Relaxed structures: Fd-3m ZnGa2O4(111) on P-3m1 Cs2PtC2(10-10)

2 cells of ZnGa2O4(111) on 2 of Cs2PtC2(10-10), with [1-10] along [1-210]; the film is strained by +2.0% and −4.2% in the plane and +0.8% along its normal. The learned potential PET-MAD placed the film on the substrate, for up to three pairs of terminations. DFT then relaxed up to 6 Å on each side of the interface, with the rest of the substrate held and the rest of the film rigid, and the same atoms of each slab alone.

The interface (20 C, 20 Cs, 32 Ga, 64 O, 10 Pt and 16 Zn atoms), relaxed in r2SCAN+rVV10:
162
Lattice="0 5.6382 0 -10.3974 0 0 0 0 57.6" pbc="T T F"
Cs -6.789 2.84 7.283
Cs -1.591 2.84 7.283
Pt -10.108 0.009 8.844
Pt -4.909 0.009 8.844
C -8.142 0.009 8.854
C -6.875 0.014 8.875
C -2.943 0.009 8.854
C -1.677 0.014 8.875
Cs -8.965 2.823 10.528
Cs -3.767 2.823 10.528
Cs -6.638 0 12.097
Cs -1.439 0 12.097
C -8.433 2.819 13.725
C -7.163 2.819 13.725
Pt -5.199 2.819 13.725
C -3.234 2.819 13.725
C -1.965 2.819 13.725
Pt 0 2.819 13.725
Cs -8.958 0 15.353
Cs -3.76 0 15.353
Cs -6.638 2.819 16.98
Cs -1.439 2.819 16.98
C -8.433 0 18.608
C -7.163 0 18.608
Pt -5.199 0 18.608
C -3.234 0 18.608
C -1.965 0 18.608
Pt 0 0 18.608
Cs -8.958 2.819 20.235
Cs -3.76 2.819 20.235
Cs -6.638 0 21.863
Cs -1.439 0 21.863
C -8.433 2.819 23.491
C -7.163 2.819 23.491
Pt -5.199 2.819 23.491
C -3.234 2.819 23.491
C -1.965 2.819 23.491
Pt 0 2.819 23.491
Cs -8.943 0.001 25.082
Cs -3.798 0.001 25.152
Cs -1.454 2.823 26.649
Cs -6.889 2.824 27.076
Pt -0.215 0.005 28.172
C -2.191 0.006 28.291
C -8.642 0.005 28.365
C -3.447 0.006 28.488
C -7.392 0.005 28.603
Pt -5.412 0.006 28.777
Cs -3.089 2.826 30.027
Cs -9.805 2.824 30.064
Ga -5.32 0.008 31.165
Zn -1.838 0.009 32.193
O -3.734 0.009 32.251
O -5.984 1.301 32.346
O -5.984 4.355 32.347
O -0.86 1.527 32.42
Zn -7.044 2.828 32.351
O -0.86 4.129 32.419
O -8.83 2.828 32.513
O -8.664 0.009 32.55
O -3.52 2.828 32.616
Ga -9.62 1.403 33.486
Ga -1.739 2.828 33.519
Ga -9.62 4.253 33.485
Ga -7.039 0.009 33.582
Ga -4.339 1.431 33.613
Ga -4.339 4.225 33.613
O -5.248 0.009 34.557
O -0.068 2.828 34.597
O -7.871 1.322 34.727
O -2.712 1.499 34.724
O -2.712 4.158 34.723
O -7.871 4.335 34.728
O -10.223 0.009 34.763
O -5.066 2.828 34.767
Zn -1.655 0.009 35.43
Zn -6.916 2.828 35.456
Ga -8.649 0.009 35.977
Ga -3.419 2.828 36.001
Zn -10.386 2.829 36.546
Zn -5.206 0.01 36.575
O -7.05 0.012 37.233
O -1.851 2.831 37.233
O -9.379 1.312 37.265
O -4.184 1.526 37.267
O -4.18 4.131 37.265
O -9.382 4.346 37.267
O -1.647 0.011 37.367
O -6.846 2.83 37.367
Ga -10.339 0.01 38.412
Ga -7.741 1.421 38.413
Ga -2.539 1.42 38.413
Ga -5.141 2.829 38.412
Ga -7.738 4.239 38.413
Ga -2.543 4.24 38.413
O -8.634 0.01 39.457
O -3.436 2.829 39.457
O -3.232 0.011 39.593
O -0.899 1.314 39.559
O -6.101 1.527 39.559
O -8.43 2.83 39.593
O -6.097 4.133 39.559
O -0.903 4.346 39.559
Zn -5.093 0.011 40.247
Zn -10.292 2.831 40.247
Ga -1.674 0.01 40.834
Ga -6.873 2.83 40.834
Zn -8.654 0.01 41.422
Zn -3.455 2.829 41.422
O -0.119 0.012 42.077
O -2.447 1.312 42.109
O -7.649 1.526 42.111
O -5.317 2.831 42.077
O -7.646 4.131 42.109
O -2.451 4.346 42.111
O -5.113 0.011 42.211
O -10.312 2.83 42.211
Ga -3.408 0.01 43.256
Ga -6.005 1.42 43.257
Ga -0.81 1.421 43.257
Ga -8.607 2.829 43.256
Ga -6.008 4.24 43.257
Ga -0.806 4.239 43.257
O -1.703 0.01 44.301
O -6.901 2.829 44.301
O -6.697 0.011 44.437
O -4.364 1.314 44.403
O -9.567 1.527 44.404
O -1.499 2.83 44.437
O -9.563 4.133 44.403
O -4.368 4.346 44.404
Zn -3.338 2.831 45.104
Zn -8.572 0.012 45.17
Ga -5.145 0.012 45.663
Ga -10.264 2.831 45.713
Zn -1.613 0.012 46.217
Zn -6.902 2.832 46.269
O -3.466 0.012 46.878
O -5.813 1.342 46.928
O -0.671 1.511 46.929
O -8.72 2.83 46.919
O -0.669 4.151 46.928
O -5.814 4.32 46.929
O -8.464 0.01 47.093
O -3.288 2.831 47.168
Ga -4.222 1.378 48.033
Ga -4.22 4.285 48.034
Ga -1.453 2.831 48.05
Ga -6.77 0.01 48.22
Ga -9.276 1.426 48.252
Ga -9.276 4.235 48.253
O -4.987 0.011 49.082
O -10.278 2.831 49.103
O -7.64 1.333 49.214
O -7.636 4.322 49.211
O -10.004 0.012 49.264
O -2.503 1.49 49.353
O -4.838 2.83 49.41
O -2.504 4.17 49.355
Zn -1.356 0.011 49.494
Zn -6.729 2.827 49.629
Ga -3.254 2.83 50.296

The strained slab of Fd-3m ZnGa2O4(111) alone (32 Ga, 64 O and 16 Zn atoms), relaxed in r2SCAN+rVV10:
112
Lattice="0 5.6382 0 -10.3974 0 0 0 0 32" pbc="T T F"
Ga -5.266 0.009 6.543
Zn -1.794 0.009 7.231
Zn -7.169 2.828 7.328
O -3.682 0.009 7.424
O -6.022 1.354 7.466
O -6.022 4.303 7.467
O -0.877 1.502 7.631
O -8.918 2.829 7.577
O -0.876 4.155 7.63
O -8.64 0.009 7.721
O -3.525 2.829 7.75
Ga -9.628 1.414 8.602
Ga -1.748 2.829 8.639
Ga -9.629 4.243 8.602
Ga -7.069 0.009 8.783
Ga -4.299 1.466 8.804
Ga -4.299 4.192 8.804
O -5.243 0.01 9.661
O -0.059 2.829 9.75
O -10.201 0.01 9.917
O -7.862 1.33 9.899
O -2.708 1.499 9.907
O -2.707 4.159 9.906
O -7.863 4.327 9.9
O -5.058 2.829 9.952
Zn -1.622 0.01 10.579
Zn -6.914 2.829 10.62
Ga -8.66 0.01 11.134
Ga -3.389 2.829 11.18
Zn -5.198 0.01 11.742
Zn -10.367 2.829 11.685
O -7.038 0.013 12.398
O -9.367 1.313 12.43
O -4.171 1.527 12.432
O -1.839 2.832 12.398
O -4.168 4.132 12.43
O -9.37 4.346 12.432
O -1.635 0.012 12.532
O -6.834 2.831 12.532
Ga -10.327 0.011 13.577
Ga -7.729 1.422 13.578
Ga -2.527 1.421 13.578
Ga -5.128 2.83 13.577
Ga -7.726 4.24 13.578
Ga -2.53 4.241 13.578
O -8.622 0.01 14.623
O -3.423 2.829 14.623
O -0.886 1.315 14.724
O -6.089 1.528 14.725
O -6.085 4.134 14.724
O -0.89 4.347 14.725
O -3.219 0.011 14.758
O -8.418 2.831 14.758
Zn -5.081 0.012 15.412
Zn -10.28 2.831 15.412
Ga -1.662 0.011 15.999
Ga -6.86 2.83 15.999
Zn -8.641 0.011 16.587
Zn -3.442 2.83 16.587
O -0.106 0.013 17.242
O -5.305 2.832 17.242
O -2.435 1.313 17.274
O -7.637 1.527 17.276
O -7.634 4.132 17.274
O -2.438 4.346 17.276
O -5.101 0.012 17.376
O -10.299 2.831 17.376
Ga -3.395 0.011 18.421
Ga -5.993 1.421 18.422
Ga -0.797 1.422 18.422
Ga -8.594 2.83 18.421
Ga -5.996 4.241 18.422
Ga -0.794 4.24 18.422
O -1.69 0.01 19.467
O -6.889 2.829 19.467
O -6.685 0.011 19.602
O -4.352 1.315 19.568
O -9.555 1.528 19.569
O -1.486 2.831 19.602
O -9.551 4.134 19.568
O -4.356 4.347 19.569
Zn -8.559 0.012 20.335
Zn -3.325 2.832 20.269
Ga -5.132 0.013 20.828
Ga -10.252 2.832 20.878
Zn -1.6 0.013 21.382
Zn -6.89 2.832 21.434
O -3.454 0.013 22.043
O -5.801 1.343 22.093
O -0.659 1.511 22.094
O -8.708 2.83 22.084
O -0.657 4.151 22.093
O -5.801 4.321 22.095
O -8.452 0.011 22.258
O -3.275 2.832 22.333
Ga -4.21 1.379 23.198
Ga -1.441 2.832 23.215
Ga -4.208 4.286 23.199
Ga -6.757 0.011 23.385
Ga -9.263 1.427 23.417
Ga -9.263 4.235 23.418
O -4.975 0.012 24.247
O -10.266 2.831 24.268
O -9.991 0.013 24.429
O -7.627 1.333 24.38
O -7.624 4.322 24.377
O -2.49 1.491 24.518
O -2.491 4.171 24.52
O -4.826 2.831 24.575
Zn -1.344 0.011 24.659
Zn -6.716 2.827 24.794
Ga -3.242 2.83 25.461
